Relaxed crystal structures

Ni4Be3Zn (P4/mmm), relaxed in r2SCAN:
{"group": "P4/mmm", "cell": {"a": 2.569, "c": 11.387}, "sites": [["Zn", "1a", 0, 0, 0], ["Be", "2g", 0, 0, 0.2674], ["Be", "1b", 0, 0, 0.5], ["Ni", "2h", 0.5, 0.5, 0.1545], ["Ni", "2h", 0.5, 0.5, 0.3851]]}

LiNiZn2 (Fm-3m), relaxed in r2SCAN:
{"group": "Fm-3m", "cell": {"a": 5.796}, "sites": [["Zn", "8c", 0.25, 0.25, 0.25], ["Ni", "4a", 0, 0, 0], ["Li", "4b", 0.5, 0.5, 0.5]]}

Ni3Be2Zn (Cmmm), relaxed in r2SCAN:
{"group": "Cmmm", "cell": {"a": 3.872, "b": 11.48, "c": 2.636}, "sites": [["Zn", "2a", 0, 0, 0], ["Ni", "2c", 0.5, 0, 0.5], ["Be", "4i", 0, 0.3351, 0], ["Ni", "4j", 0, 0.1777, 0.5]]}
